Relaxed surfaces of MnCo3 (Fm-3m)

Miller indices refer to the conventional cell with roughly a = 5.7 Å. A slab's termination, or an adsorbate's site, needn't be the most stable one. Unless it was free, the lattice is the bulk crystal's, which may come from another functional.

A (110) slab (15 Co and 5 Mn atoms, net moment 45.6 μB), relaxed in r2SCAN:
20
Lattice="4.0232 0 0 0 5.6896 0 0 0 22.3263" pbc="T T F"
Mn 0 0 6.981
Co 2.012 1.508 7.215
Co 2.012 4.181 7.215
Co 0 2.845 7.296
Co 2.012 0 9.068
Co 0 1.385 9.163
Mn 2.012 2.845 9.181
Co 0 4.305 9.163
Mn 0 0 11.163
Co 2.012 1.415 11.163
Co 0 2.845 11.163
Co 2.012 4.275 11.163
Mn 2.012 2.845 13.145
Co 0 1.385 13.163
Co 0 4.305 13.163
Co 2.012 0 13.258
Co 0 2.845 15.031
Co 2.012 1.508 15.112
Co 2.012 4.181 15.112
Mn 0 0 15.345

A (110) slab with O added as an adsorbate (30 Co, 10 Mn and 1 O atoms, net moment 92 μB), relaxed in r2SCAN with the first 24 atoms held:
41
Lattice="4.0232 5.6896 0 -4.0232 5.6896 0 0 0 22.3263" pbc="T T F"
Mn 0 0 5.731
Mn 0 5.69 5.731
Co 0 2.845 6.046
Co -2.012 4.181 5.965
Co 2.012 4.181 5.965
Co -2.012 7.198 5.965
Co 2.012 7.198 5.965
Co 0 8.534 6.046
Co -2.012 5.69 7.818
Co 2.012 5.69 7.818
Co 0 1.385 7.913
Mn -2.012 2.845 7.931
Mn 2.012 2.845 7.931
Co 0 4.305 7.913
Co 0 7.074 7.913
Co 0 9.995 7.913
Mn 0 0 9.913
Co 0 2.845 9.913
Co -2.012 4.275 9.913
Co 2.012 4.275 9.913
Mn 0 5.69 9.913
Co -2.012 7.105 9.913
Co 2.012 7.105 9.913
Co 0 8.534 9.913
Co 0.017 1.374 11.927
Mn 2.012 2.861 11.894
Co -0.017 4.316 11.927
Co -2.012 5.69 11.917
Co -0.017 7.064 11.927
Mn 2.012 8.519 11.893
Co 0.017 10.005 11.927
Co 2.012 5.69 12.013
Co 0 2.845 13.756
Co 0 8.535 13.756
Co -2.012 4.066 13.927
Co 2.012 4.227 13.856
Co 2.012 7.152 13.856
Co -2.012 7.313 13.927
Mn -3.956 5.69 14.181
Mn -0.067 5.69 14.181
O -2.012 5.69 14.903

A (110) slab (30 Co and 10 Mn atoms, net moment 91.5 μB), relaxed in r2SCAN with the first 24 atoms held:
40
Lattice="4.0232 5.6896 0 -4.0232 5.6896 0 0 0 22.3263" pbc="T T F"
Mn 0 0 5.731
Mn 0 5.69 5.731
Co 0 2.845 6.046
Co -2.012 4.181 5.965
Co 2.012 4.181 5.965
Co -2.012 7.198 5.965
Co 2.012 7.198 5.965
Co 0 8.534 6.046
Co -2.012 5.69 7.818
Co 2.012 5.69 7.818
Co 0 1.385 7.913
Mn -2.012 2.845 7.931
Mn 2.012 2.845 7.931
Co 0 4.305 7.913
Co 0 7.074 7.913
Co 0 9.995 7.913
Mn 0 0 9.913
Co 0 2.845 9.913
Co -2.012 4.275 9.913
Co 2.012 4.275 9.913
Mn 0 5.69 9.913
Co -2.012 7.105 9.913
Co 2.012 7.105 9.913
Co 0 8.534 9.913
Co 0.001 1.384 11.914
Mn 2.012 2.846 11.894
Co -0.001 4.306 11.914
Co -0.001 7.073 11.914
Mn 2.012 8.533 11.893
Co 0.001 9.996 11.914
Co -2.012 5.69 12.009
Co 2.012 5.69 12.008
Co 0 2.845 13.778
Co 0 8.535 13.778
Co -2.012 4.179 13.864
Co 2.012 4.184 13.863
Co -2.012 7.201 13.864
Co 2.012 7.196 13.863
Mn -4.021 5.69 14.095
Mn -0.002 5.69 14.095
